Relaxed point defects in Tl2SnCl6 (Fm-3m)

Each is one defect in a periodic cell, named by the atoms that it adds and removes. Nearby atoms may have rearranged, and its site needn't be the most stable one. Unless it was free, the lattice is the bulk crystal's, which may come from another functional.

One Cl vacancy (Cl35Sn6Tl12, charge +1), loosely relaxed in r2SCAN+rVV10:
53
Lattice="9.8706 -4.9353 4.9353 9.8706 4.9353 -4.9353 4.9353 9.8706 4.9353" pbc="T T T"
Cl 10.219 4.938 -2.592
Tl 7.281 2.369 -2.363
Tl 12.371 2.314 -2.308
Tl 12.392 7.554 -2.297
Cl 7.357 4.877 -0.066
Cl 9.844 2.436 -0.01
Cl 4.816 2.496 -0.009
Cl 14.806 2.478 0.02
Sn 14.785 4.922 0.007
Cl 17.229 4.889 -0.039
Cl 9.89 7.449 -0.017
Cl 14.807 7.363 0.011
Cl 15.207 12.475 -0.002
Cl 12.353 4.936 0.073
Cl 12.295 9.944 0.056
Tl 7.461 7.24 2.306
Cl 9.832 -0.009 2.43
Cl 14.821 4.924 2.446
Cl 4.948 4.964 2.423
Tl 17.263 7.406 2.443
Cl 9.753 9.892 2.437
Cl 19.737 9.857 2.449
Cl 4.831 -0.015 2.495
Cl 14.786 0.01 2.479
Tl 7.365 2.461 2.498
Tl 12.327 2.481 2.461
Tl 17.188 2.551 2.517
Cl 9.867 4.916 2.5
Cl 19.776 4.942 2.483
Tl 12.3 7.371 2.469
Cl 14.783 9.88 2.492
Cl 17.289 4.933 4.847
Cl 10.231 -2.596 4.927
Sn 14.78 0.004 4.913
Cl 12.351 0.087 4.933
Cl 14.839 2.449 4.913
Cl 9.882 2.487 4.947
Cl 7.415 4.859 4.929
Sn 9.845 4.928 4.94
Sn 19.718 4.959 4.928
Cl 9.765 7.375 4.936
Cl 14.769 7.435 4.932
Cl 19.718 7.393 4.908
Cl 12.313 9.874 4.925
Sn 14.764 9.872 4.928
Cl 17.215 9.866 4.937
Cl 22.191 9.855 4.948
Sn 24.54 9.872 4.932
Cl 12.29 4.973 4.972
Tl 17.285 7.548 7.24
Tl 12.25 2.42 7.308
Tl 12.212 7.502 7.295
Cl 15.122 4.935 7.515

One Cl vacancy (Cl35Sn6Tl12, charge -1), relaxed in r2SCAN+rVV10:
53
Lattice="9.8706 -4.9353 4.9353 9.8706 4.9353 -4.9353 4.9353 9.8706 4.9353" pbc="T T T"
Tl 12.212 7.499 -2.387
Cl 9.983 4.954 -2.323
Cl 17.178 5.019 -0.095
Sn 0.606 0.016 -0.014
Cl 12.271 0.004 0.009
Cl 9.842 2.425 -0.004
Cl 4.735 2.451 0.016
Cl 14.839 2.492 0.018
Cl 7.317 4.796 0.014
Sn 14.736 4.923 0.005
Cl 14.671 7.367 -0.024
Cl 9.795 7.471 0.043
Cl 14.93 12.193 -0.004
Cl 12.254 9.865 0.136
Cl 12.313 4.883 0.162
Tl 17.567 2.302 2.261
Tl 12.653 12.518 2.274
Cl 14.837 -0.061 2.448
Cl 9.828 0.035 2.423
Tl 7.227 2.408 2.44
Cl 4.847 4.919 2.398
Cl 14.851 4.968 2.436
Tl 7.278 7.321 2.357
Tl 17.328 7.332 2.407
Cl 19.752 9.907 2.437
Cl 4.712 -0.023 2.499
Tl 12.385 2.524 2.542
Cl 9.755 4.91 2.497
Cl 19.806 4.981 2.53
Tl 12.176 7.414 2.52
Cl 14.791 9.835 2.505
Cl 9.666 9.897 2.475
Tl 17.156 12.235 2.561
Tl 7.713 -2.654 2.658
Cl 12.347 0.091 4.845
Cl 17.284 5.012 4.83
Cl 9.939 -2.299 4.93
Sn 14.758 -0.044 4.876
Cl 14.865 2.401 4.857
Sn 9.799 4.929 4.94
Cl 12.241 5.051 4.866
Cl 9.621 7.37 4.902
Cl 14.774 7.445 4.927
Cl 12.305 9.861 4.927
Sn 14.738 9.869 4.933
Cl 22.609 9.864 4.935
Cl 9.943 2.499 4.954
Cl 7.378 4.749 4.964
Sn 19.695 4.995 4.974
Cl 19.768 7.426 4.951
Cl 14.885 4.924 7.234
Tl 17.216 7.521 7.279
Tl 12.626 2.681 7.565

One Tl vacancy (Cl36Sn6Tl11, charge -1), loosely relaxed in r2SCAN+rVV10:
53
Lattice="9.8706 -4.9353 4.9353 9.8706 4.9353 -4.9353 4.9353 9.8706 4.9353" pbc="T T T"
Tl 12.311 2.569 -2.46
Cl 9.829 4.889 -2.532
Sn 9.871 0.01 -0.006
Cl 12.308 0.043 0.044
Cl 9.847 2.447 -0.004
Cl 4.979 2.517 -0.041
Cl 14.875 2.478 0.013
Cl 12.405 4.876 0.035
Sn 14.838 4.92 0.002
Cl 17.283 4.927 0.013
Cl 7.401 4.96 -0.007
Cl 14.846 7.352 0.026
Cl 9.855 7.454 0.04
Cl 12.293 9.916 0.042
Cl 14.799 12.332 -0.033
Tl 12.29 7.372 2.339
Cl 9.826 0.004 2.432
Tl 7.249 2.476 2.445
Cl 14.862 4.911 2.447
Cl 4.948 4.963 2.405
Cl 19.727 9.881 2.413
Tl 12.334 12.324 2.449
Tl 7.423 -2.459 2.489
Cl 4.99 -0.04 2.505
Cl 14.877 0.027 2.469
Tl 17.369 2.448 2.495
Tl 12.393 2.462 2.48
Cl 9.873 4.929 2.475
Cl 19.709 4.977 2.517
Tl 7.391 7.427 2.469
Tl 17.289 7.368 2.454
Cl 9.85 9.898 2.457
Cl 14.85 9.889 2.492
Tl 12.326 -2.466 2.577
Cl 9.818 -2.529 4.871
Cl 12.393 0.043 4.852
Sn 14.825 0.012 4.911
Cl 9.849 2.5 4.926
Cl 14.847 2.455 4.894
Cl 7.43 4.949 4.902
Sn 9.868 4.937 4.914
Cl 12.305 4.913 4.91
Sn 19.73 4.953 4.946
Cl 9.882 7.374 4.9
Cl 14.821 7.446 4.926
Cl 7.355 9.831 4.895
Cl 22.224 9.802 4.874
Cl 12.369 9.866 4.887
Cl 17.289 4.959 4.972
Cl 19.705 7.396 4.959
Tl 12.334 2.365 7.426
Cl 14.787 4.889 7.399
Sn 14.795 4.911 9.844

One Sn vacancy (Cl36Sn5Tl12, charge -4), relaxed in r2SCAN+rVV10:
53
Lattice="9.8706 -4.9353 4.9353 9.8706 4.9353 -4.9353 4.9353 9.8706 4.9353" pbc="T T T"
Tl 7.756 2.839 -2.838
Tl 11.971 7.062 -2.848
Cl 9.891 4.93 -2.347
Cl 12.306 0.006 -0.004
Cl 17.146 0.001 -0.002
Cl 9.871 2.431 0.01
Cl 4.955 2.495 -0.003
Cl 7.367 4.915 0.002
Sn 14.806 4.973 0.034
Cl 17.236 5.025 0.039
Cl 9.878 7.447 0.024
Cl 14.791 7.411 0.043
Cl 12.3 9.867 0.021
Cl 14.825 12.21 0.001
Cl 14.803 2.548 0.052
Cl 12.375 4.969 0.076
Tl 17.65 2.092 2.126
Tl 16.914 12.717 2.082
Cl 9.863 0.025 2.424
Tl 7.3 2.501 2.374
Cl 4.943 4.9 2.42
Tl 12.235 7.488 2.436
Cl 19.734 9.825 2.388
Cl 9.886 9.865 2.436
Cl 4.948 0.046 2.543
Cl 14.786 0.002 2.493
Tl 12.44 2.377 2.498
Cl 9.863 4.881 2.458
Cl 14.811 4.99 2.473
Cl 19.741 4.972 2.509
Cl 14.811 9.849 2.501
Tl 17.374 7.372 2.557
Tl 7.761 -2.847 2.849
Tl 7.028 7.779 2.805
Cl 9.853 -2.337 4.927
Cl 12.376 0.007 4.913
Sn 14.807 -0.008 4.924
Cl 14.801 2.423 4.902
Cl 9.885 2.459 4.888
Cl 7.441 4.847 4.895
Sn 9.871 4.897 4.897
Cl 12.302 4.901 4.852
Sn 19.741 4.943 4.94
Cl 17.31 4.953 4.92
Cl 9.875 7.323 4.879
Cl 14.803 7.443 4.917
Cl 19.719 7.375 4.934
Cl 7.53 9.87 4.934
Cl 12.369 9.87 4.929
Sn 14.805 9.873 4.93
Cl 14.787 4.941 7.274
Tl 12.704 2.809 7.781
Tl 16.92 7.03 7.769

One interstitial Cl atom (Cl37Sn6Tl12, charge +1), relaxed in r2SCAN+rVV10:
55
Lattice="9.8706 -4.9353 4.9353 9.8706 4.9353 -4.9353 4.9353 9.8706 4.9353" pbc="T T T"
Cl 9.613 5.101 -2.533
Tl 7.401 2.501 -2.424
Tl 12.219 2.488 -2.232
Tl 12.437 7.639 -2.209
Cl 9.805 2.493 -0.058
Cl 12.361 5.01 -0.119
Sn 19.447 0.048 -0.019
Sn 9.815 0.054 -0.004
Sn 14.801 4.965 0.046
Cl 14.84 7.432 -0.033
Cl 12.28 10.064 0.032
Cl 12.255 0.06 0.084
Cl 14.78 2.521 0.094
Cl 7.346 4.983 0.058
Cl 14.971 12.496 0.109
Cl 2.246 0.644 0.228
Cl 4.997 2.497 0.151
Cl 17.218 4.968 0.197
Cl 9.92 7.518 0.207
Tl 7.268 7.367 2.216
Tl 12.513 7.554 2.27
Cl 19.557 10.131 2.339
Cl 9.771 10.238 2.347
Cl 9.712 0.09 2.43
Cl 4.849 5.066 2.438
Cl 14.833 -0.141 2.493
Tl 12.366 2.422 2.461
Tl 7.382 2.506 2.455
Tl 17.171 2.532 2.496
Cl 10 4.715 2.484
Cl 19.785 4.736 2.474
Cl 14.62 5.014 2.471
Tl 17.146 7.42 2.472
Cl 14.872 9.899 2.484
Cl 5.091 -0.015 2.561
Cl 10.246 7.309 4.565
Cl 19.584 7.431 4.603
Cl 7.456 5.093 4.736
Cl 9.575 -2.47 4.799
Cl 14.712 2.418 4.82
Cl 17.242 4.916 4.829
Cl 22.021 9.723 4.751
Cl 12.324 9.918 4.811
Cl 12.332 -0.095 4.873
Sn 14.773 -0.023 4.926
Sn 9.841 4.78 4.894
Sn 19.686 5.017 4.882
Cl 8.536 8.804 4.892
Cl 14.744 7.48 4.971
Cl 9.769 2.396 5.109
Cl 12.267 4.843 5.069
Tl 12.269 2.388 7.334
Tl 17.187 7.528 7.266
Tl 12.294 7.426 7.357
Cl 14.897 4.893 7.46

One interstitial Cl atom (Cl37Sn6Tl12, charge -1), relaxed in r2SCAN+rVV10:
55
Lattice="9.8706 -4.9353 4.9353 9.8706 4.9353 -4.9353 4.9353 9.8706 4.9353" pbc="T T T"
Tl 12.217 2.695 -2.484
Cl 9.962 5.079 -2.477
Tl 12.361 7.437 -2.466
Cl 7.352 0.098 -0.061
Cl 4.856 2.526 -0.116
Cl 9.866 2.453 -0.108
Cl 14.748 2.532 -0.147
Cl 7.336 4.93 -0.108
Sn 9.781 0.01 0.009
Sn 19.748 0.026 0.012
Cl 12.362 5.028 0.024
Sn 14.804 4.971 -0.033
Cl 17.244 4.962 0.002
Cl 14.83 7.409 0.02
Cl 9.819 7.461 0.028
Cl 12.304 9.849 0.026
Cl 14.77 12.382 0.084
Cl 12.184 -0.123 0.249
Cl 17.342 0.064 0.27
Cl 4.883 4.882 2.331
Cl 14.775 0.044 2.396
Tl 12.22 2.533 2.381
Cl 14.851 4.875 2.394
Cl 9.857 9.94 2.423
Cl 18.338 9.934 2.371
Tl 12.342 12.357 2.418
Tl 7.432 -2.188 2.497
Cl 4.907 0.131 2.465
Cl 9.721 0.156 2.453
Tl 17.277 2.497 2.471
Tl 7.438 2.646 2.479
Cl 9.766 4.908 2.507
Cl 19.745 4.88 2.49
Tl 7.445 7.312 2.485
Tl 12.263 7.315 2.493
Tl 17.126 7.281 2.541
Cl 14.793 9.815 2.518
Cl 12.285 4.833 4.331
Cl 7.351 5.005 4.494
Sn 14.763 0.027 4.82
Cl 12.319 0.064 4.807
Cl 19.775 7.398 4.812
Cl 9.925 -2.467 4.854
Cl 14.815 2.456 4.898
Sn 19.729 4.965 4.926
Cl 7.382 9.857 4.885
Cl 17.283 4.989 4.951
Cl 14.616 7.43 5.004
Sn 9.85 4.935 5.135
Cl 9.916 7.354 5.065
Cl 9.763 2.525 5.151
Cl 11.381 4.932 7.209
Tl 12.492 2.265 7.403
Tl 17.221 7.39 7.388
Cl 14.782 4.87 7.46

One interstitial Tl atom (Cl36Sn6Tl13, charge +3), relaxed in r2SCAN+rVV10:
55
Lattice="9.8706 -4.9353 4.9353 9.8706 4.9353 -4.9353 4.9353 9.8706 4.9353" pbc="T T T"
Cl 9.912 4.908 -2.607
Tl 12.347 7.549 -2.514
Tl 12.349 2.444 -1.143
Cl 7.383 4.879 -0.072
Cl 14.778 7.4 -0.068
Cl 14.84 12.36 -0.069
Cl 12.321 0.052 0.035
Cl 4.891 2.468 -0.013
Cl 9.899 2.457 -0.045
Cl 14.745 2.465 0.043
Cl 12.344 4.881 -0.027
Cl 17.267 4.871 -0.01
Sn 14.88 5 0.001
Cl 9.949 7.427 -0.039
Cl 12.33 9.934 -0.036
Tl 17.273 12.363 1.042
Tl 7.455 7.344 2.03
Tl 7.239 2.414 2.344
Tl 12.389 7.577 2.349
Cl 9.833 0.042 2.385
Cl 4.953 4.941 2.386
Cl 19.771 4.906 2.436
Cl 14.765 4.958 2.397
Cl 9.858 9.908 2.368
Cl 19.645 9.985 2.35
Tl 12.169 12.392 2.372
Cl 4.901 -0.098 2.521
Cl 14.783 -0.042 2.458
Tl 17.349 2.444 2.52
Cl 9.878 4.893 2.483
Tl 17.311 7.269 2.466
Cl 14.887 9.889 2.51
Tl 12.365 2.456 2.802
Cl 9.923 -2.459 4.849
Cl 17.311 4.885 4.837
Cl 9.814 7.401 4.814
Cl 19.691 7.391 4.821
Sn 9.785 -4.851 4.857
Cl 12.355 0.025 4.911
Sn 14.801 -0.025 4.889
Cl 14.833 2.428 4.863
Sn 9.931 4.867 4.88
Sn 19.757 4.949 4.871
Cl 7.397 4.996 4.854
Cl 12.327 4.983 4.945
Cl 14.852 7.407 4.931
Cl 7.398 9.839 4.853
Sn 14.716 9.8 4.92
Cl 12.319 9.888 4.864
Cl 22.194 9.864 4.858
Cl 9.81 2.472 4.963
Tl 12.27 2.408 7.341
Cl 14.833 4.917 7.393
Tl 12.452 7.378 7.372
Tl 17.313 7.38 7.364

One interstitial Tl atom (Cl36Sn6Tl13, charge +1), relaxed in r2SCAN+rVV10:
55
Lattice="9.8706 -4.9353 4.9353 9.8706 4.9353 -4.9353 4.9353 9.8706 4.9353" pbc="T T T"
Cl 9.748 5.033 -2.511
Tl 7.322 2.465 -2.437
Tl 12.347 7.494 -2.422
Tl 12.318 2.538 -1.68
Cl 14.747 7.44 -0.061
Cl 12.326 -0.013 0.047
Sn 19.532 0.231 0.007
Cl 17.117 0.282 -0.019
Cl 2.264 0.373 0.028
Cl 9.837 2.433 0.023
Sn 4.968 4.861 0.016
Cl 7.415 4.9 0.018
Cl 12.337 5.023 0.032
Sn 14.797 5.027 -0.001
Cl 17.221 5.043 -0.032
Cl 9.854 7.439 0.004
Sn 9.882 9.898 0.038
Cl 14.315 12.573 -0.021
Cl 5.003 2.438 0.06
Cl 14.78 2.568 0.086
Cl 12.306 9.846 0.076
Tl 7.419 7.405 1.839
Tl 7.427 -2.419 2.449
Cl 9.832 -0.046 2.382
Tl 7.392 2.33 2.365
Tl 17.242 2.541 2.367
Cl 14.82 5.02 2.425
Tl 12.398 7.397 2.431
Cl 19.767 9.788 2.364
Tl 12.297 -2.433 2.452
Cl 14.835 -0.069 2.522
Cl 4.871 -0.05 2.496
Cl 10.015 4.79 2.472
Cl 4.974 4.971 2.451
Cl 19.757 4.953 2.541
Tl 17.317 7.36 2.487
Cl 9.782 9.844 2.468
Cl 14.932 9.951 2.453
Tl 12.397 2.393 2.603
Cl 7.615 4.425 4.814
Cl 10.221 7.186 4.848
Cl 14.811 7.428 4.85
Cl 12.371 9.858 4.824
Cl 12.41 -0.123 4.945
Cl 10.116 2.282 4.918
Cl 14.832 2.387 4.894
Sn 10.075 4.707 4.883
Cl 12.488 4.741 4.935
Cl 17.288 4.962 4.919
Sn 14.8 9.847 4.885
Cl 9.695 -2.287 4.951
Cl 19.767 7.388 4.97
Tl 7.306 7.295 5.086
Tl 12.282 2.405 7.362
Cl 14.738 5.073 7.456

One interstitial Sn atom (Cl36Sn7Tl12, charge +4), relaxed in r2SCAN+rVV10:
55
Lattice="9.8706 -4.9353 4.9353 9.8706 4.9353 -4.9353 4.9353 9.8706 4.9353" pbc="T T T"
Tl 12.422 7.464 -2.542
Cl 9.822 4.886 -2.416
Cl 12.292 4.883 -0.071
Cl 9.921 7.342 -0.073
Cl 12.248 0.046 0.018
Cl 17.358 0.001 0.016
Cl 4.934 2.542 -0.005
Cl 14.831 2.544 0.002
Sn 9.873 4.934 -0.004
Sn 15.085 4.938 -0.003
Cl 17.453 4.946 0.023
Cl 7.455 4.968 0.04
Cl 14.803 7.333 -0.001
Cl 12.271 9.878 0.038
Cl 14.801 12.392 0.001
Cl 9.835 2.523 0.05
Cl 9.832 -0.023 2.377
Tl 17.193 2.537 2.405
Cl 4.913 4.929 2.398
Cl 14.786 4.922 2.384
Cl 9.925 4.979 2.402
Cl 9.858 9.829 2.411
Tl 12.285 12.239 2.401
Tl 17.311 12.255 2.367
Tl 7.407 -2.461 2.464
Tl 12.327 -2.474 2.483
Cl 4.972 0.007 2.534
Cl 14.811 0.02 2.55
Tl 7.323 2.416 2.546
Tl 12.428 2.405 2.525
Tl 17.276 7.414 2.463
Tl 12.385 7.507 2.541
Cl 14.819 9.901 2.527
Cl 19.777 4.965 2.564
Tl 7.361 7.486 2.566
Cl 19.726 9.903 2.631
Cl 9.892 -2.564 4.95
Cl 12.157 0.003 4.925
Sn 14.524 0 4.937
Cl 14.793 2.391 4.935
Cl 9.844 2.568 4.921
Cl 12.252 4.935 4.918
Cl 17.364 4.884 4.923
Cl 7.471 4.969 4.91
Cl 14.819 7.242 4.878
Cl 9.876 7.348 4.927
Sn 14.804 9.6 4.924
Cl 12.403 9.869 4.897
Sn 19.74 5.209 4.952
Cl 19.721 7.567 5.003
Cl 7.337 9.84 4.959
Sn 9.869 4.95 5.209
Cl 14.818 4.904 7.242
Tl 12.334 2.474 7.416
Sn 14.808 4.922 9.6

One interstitial Sn atom (Cl36Sn7Tl12, charge +2), loosely relaxed in r2SCAN+rVV10:
55
Lattice="9.8706 -4.9353 4.9353 9.8706 4.9353 -4.9353 4.9353 9.8706 4.9353" pbc="T T T"
Cl 9.885 4.887 -2.62
Tl 12.429 7.499 -2.549
Cl 14.818 12.359 -0.076
Cl 9.834 2.316 -0.018
Cl 4.851 2.507 0
Cl 14.905 2.503 0.014
Cl 7.24 4.944 -0.015
Sn 9.869 4.936 0.002
Cl 12.501 4.904 -0.013
Sn 14.999 4.932 -0.001
Cl 17.4 4.941 0.015
Cl 14.877 7.363 -0.007
Cl 9.923 7.556 -0.003
Cl 12.313 9.953 0.037
Cl 9.845 -0.06 2.411
Tl 17.212 2.574 2.376
Cl 4.859 4.925 2.427
Cl 14.879 4.915 2.427
Cl 9.878 9.917 2.441
Tl 12.264 12.233 2.366
Tl 17.34 12.233 2.367
Cl 5.027 0.005 2.505
Cl 14.718 0.02 2.503
Tl 12.422 2.37 2.55
Cl 19.771 5.007 2.521
Tl 17.288 7.413 2.48
Cl 14.801 9.811 2.491
Tl 7.312 2.393 2.569
Cl 9.855 4.986 2.62
Tl 7.327 7.512 2.574
Tl 12.402 7.51 2.583
Cl 19.709 9.893 2.58
Cl 9.889 -2.526 4.895
Cl 12.211 0.008 4.933
Sn 14.611 0.001 4.932
Cl 14.72 2.43 4.92
Cl 17.329 4.968 4.931
Sn 19.745 5.126 4.941
Cl 14.793 7.294 4.897
Sn 14.804 9.684 4.929
Cl 7.374 9.831 4.877
Cl 12.366 9.799 4.893
Cl 17.221 9.833 4.938
Cl 22.259 9.861 4.877
Cl 9.845 2.529 4.975
Cl 12.286 4.942 4.993
Cl 7.43 4.974 4.994
Cl 9.859 7.382 5.011
Cl 19.748 7.515 4.98
Sn 9.868 4.946 5.125
Cl 14.837 4.912 7.294
Tl 12.321 2.486 7.41
Tl 12.354 7.397 7.397
Tl 17.255 7.397 7.4
Sn 14.807 4.926 9.685

Sn in place of one Tl atom (Cl36Sn7Tl11, charge +1), loosely relaxed in r2SCAN+rVV10:
54
Lattice="9.8706 -4.9353 4.9353 9.8706 4.9353 -4.9353 4.9353 9.8706 4.9353" pbc="T T T"
Cl 9.765 4.803 -2.537
Sn 12.808 7.544 -1.785
Cl 4.981 2.471 -0.29
Cl 14.799 2.546 -0.341
Cl 12.342 5.03 -0.167
Cl 9.961 7.4 -0.235
Cl 14.792 12.347 -0.15
Cl 12.316 9.814 -0.077
Cl 2.414 0.001 0.027
Cl 7.453 0.016 -0.002
Sn 9.897 0.01 0.001
Cl 12.329 0.002 0.03
Sn 14.788 4.918 -0.034
Cl 17.186 5.082 -0.004
Cl 9.914 2.453 0.074
Cl 7.35 4.941 0.056
Cl 14.627 7.45 0.174
Cl 9.865 -0.074 2.44
Cl 14.87 0.202 2.431
Tl 17.346 2.437 2.404
Tl 7.595 2.511 2.408
Cl 4.852 4.573 2.42
Cl 14.703 4.765 2.371
Cl 9.861 9.665 2.376
Cl 19.674 9.73 2.444
Tl 17.162 12.307 2.363
Tl 12.298 -2.511 2.517
Cl 4.876 0.472 2.476
Tl 12.321 2.367 2.521
Cl 9.932 5.085 2.511
Cl 19.751 5.052 2.461
Tl 7.385 7.42 2.503
Cl 14.826 9.955 2.499
Tl 12.385 12.339 2.455
Tl 17.341 7.436 2.565
Tl 12.292 7.413 2.701
Sn 14.793 -0.05 4.849
Cl 9.915 2.504 4.817
Cl 22.216 9.843 4.824
Cl 12.37 -0.101 4.878
Cl 17.263 4.835 4.858
Cl 7.429 4.896 4.875
Sn 9.868 4.944 4.95
Sn 19.682 4.894 4.887
Cl 14.833 7.434 4.852
Cl 9.817 -2.507 4.991
Cl 12.313 4.963 4.994
Cl 14.744 2.359 5.145
Cl 19.718 7.314 5.056
Cl 9.851 7.384 5.1
Tl 12.284 2.522 7.375
Cl 14.85 5.008 7.397
Tl 12.473 7.348 7.384
Sn 14.789 4.93 9.839
